Relaxed crystal structures

BiSbO4(OH)2 (P1), relaxed in r2SCAN+D4:
{"group": "P1", "cell": {"a": 5.66, "b": 5.437, "c": 4.866, "alpha": 94.91, "beta": 68.89, "gamma": 121.67}, "sites": [["Bi", "1a", 0.3333, 0.6667, 0], ["Sb", "1a", 0.6775, 0.3925, 0.0408], ["O", "1a", 0.2994, 1.0074, 0.2697], ["O", "1a", 0.8885, 0.3536, 0.2613], ["O", "1a", 0.5382, 0.6399, 0.2668], ["O", "1a", 0.7286, 0.0906, 0.7737], ["O", "1a", 0.0925, 0.7017, 0.7866], ["O", "1a", 0.4864, 0.4074, 0.7794], ["H", "1a", 0.2435, 0.9496, 0.4826], ["H", "1a", 0.7761, 0.1551, 0.5626]]}

SbO2(OH) (P-1), relaxed in r2SCAN+D4:
{"group": "P-1", "cell": {"a": 4.967, "b": 5.278, "c": 5.29, "alpha": 117.92, "beta": 91.36, "gamma": 109.83}, "sites": [["Sb", "2i", 0.014, 0.3291, 0.1878], ["O", "2i", 0.2338, 0.1089, 0.9271], ["O", "2i", 0.2354, 0.4806, 0.5752], ["O", "2i", 0.2412, 0.7182, 0.1625], ["H", "2i", 0.4535, 0.774, 0.1466]]}

BiCu2SbSe2S2 (Pmn21), relaxed in r2SCAN+D4:
{"group": "Pmn2_1", "cell": {"a": 3.912, "b": 6.273, "c": 14.753}, "sites": [["Bi", "2a", 0, 0.9765, 0.0567], ["Sb", "2a", 0, 0.4817, 0.437], ["Cu", "2a", 0.5, 0.4795, 0.1608], ["Cu", "2a", 0.5, -0.0181, 0.3363], ["S", "2a", 0, 0.3745, 0.0951], ["S", "2a", 0, 0.8625, 0.3989], ["Se", "2a", 0.5, 0.8604, 0.1792], ["Se", "2a", 0.5, 0.3633, 0.32]]}

BiCu2SbSe4 (Pmn21), relaxed in r2SCAN+D4:
{"group": "Pmn2_1", "cell": {"a": 4.025, "b": 6.413, "c": 14.92}, "sites": [["Bi", "2a", 0, 0.9764, 0.057], ["Sb", "2a", 0, 0.479, 0.4391], ["Cu", "2a", 0.5, 0.4984, 0.1716], ["Cu", "2a", 0.5, 0.0006, 0.3291], ["Se", "2a", 0, 0.3865, 0.0962], ["Se", "2a", 0, 0.8733, 0.3997], ["Se", "2a", 0.5, 0.8702, 0.1779], ["Se", "2a", 0.5, 0.3718, 0.3236]]}

Li2BiSbS4 (Pmn21), relaxed in r2SCAN+D4:
{"group": "Pmn2_1", "cell": {"a": 3.934, "b": 6, "c": 15.286}, "sites": [["Bi", "2a", 0, 0.9822, 0.06], ["Sb", "2a", 0, 0.489, 0.4382], ["Li", "2a", 0.5, 0.4877, 0.1756], ["Li", "2a", 0.5, 0.9892, 0.3237], ["S", "2a", 0, 0.3992, 0.0855], ["S", "2a", 0, 0.8865, 0.411], ["S", "2a", 0.5, 0.8983, 0.1707], ["S", "2a", 0.5, 0.4021, 0.3335]]}

BiCu2SbS4 (Cm), relaxed in r2SCAN+D4:
{"group": "Cm", "cell": {"a": 14.782, "b": 3.857, "c": 6.066, "beta": 99.97}, "sites": [["Bi", "2a", 0.0593, 0, 0.2575], ["Sb", "2a", 0.4285, 0, 0.7465], ["Cu", "2a", 0.1604, 0.5, 0.8304], ["Cu", "2a", 0.332, 0.5, 0.1799], ["S", "2a", 0.0898, 0, 0.6867], ["S", "2a", 0.398, 0, 0.3362], ["S", "2a", 0.1768, 0.5, 0.2147], ["S", "2a", 0.3173, 0.5, 0.7968]]}

Li2BiAsS4 (P21), relaxed in r2SCAN+D4:
{"group": "P2_1", "cell": {"a": 3.949, "b": 14.928, "c": 5.847, "beta": 88.63}, "sites": [["Bi", "2a", 0.6778, 0.06, 0.9757], ["As", "2a", 0.9205, 0.4435, 0.5074], ["Li", "2a", 0.1982, 0.1829, 0.4872], ["Li", "2a", 0.315, 0.3278, 0.9917], ["S", "2a", 0.7144, 0.0828, 0.4097], ["S", "2a", 0.8262, 0.4151, 0.8819], ["S", "2a", 0.1889, 0.1754, 0.9105], ["S", "2a", 0.3226, 0.3439, 0.4114]]}

LaBiOS2 (P21/m), relaxed in r2SCAN+D4:
{"group": "P2_1/m", "cell": {"a": 4.062, "b": 4.032, "c": 14.044, "beta": 90.73}, "sites": [["La", "2e", 0.2466, 0.25, 0.4114], ["Bi", "2e", 0.2755, 0.25, 0.868], ["O", "2e", 0.7503, 0.25, 0.4998], ["S", "2e", 0.2588, 0.25, 0.6908], ["S", "2e", 0.278, 0.25, 0.1103]]}

LaBiOS2 (Pmn21), relaxed in r2SCAN+D4:
{"group": "Pmn2_1", "cell": {"a": 4.032, "b": 14.034, "c": 4.059}, "sites": [["La", "2a", 0, 0.0887, 0], ["Bi", "2a", 0, 0.6317, 0.0095], ["S", "2a", 0, 0.3901, 0.9584], ["S", "2a", 0, 0.809, 0.0009], ["O", "2a", 0, 0.0002, 0.5004]]}

LaBiOS2 (C2/m), relaxed in r2SCAN+D4:
{"group": "C2/m", "cell": {"a": 27.806, "b": 4.016, "c": 4.098, "beta": 90.6}, "sites": [["La", "4i", 0.2948, 0.5, 0.7524], ["Bi", "4i", 0.4335, 0, 0.2929], ["S", "4i", 0.3449, 0, 0.2563], ["S", "4i", 0.4396, 0.5, 0.7333], ["O", "4i", 0.2498, 0, 0.7504]]}
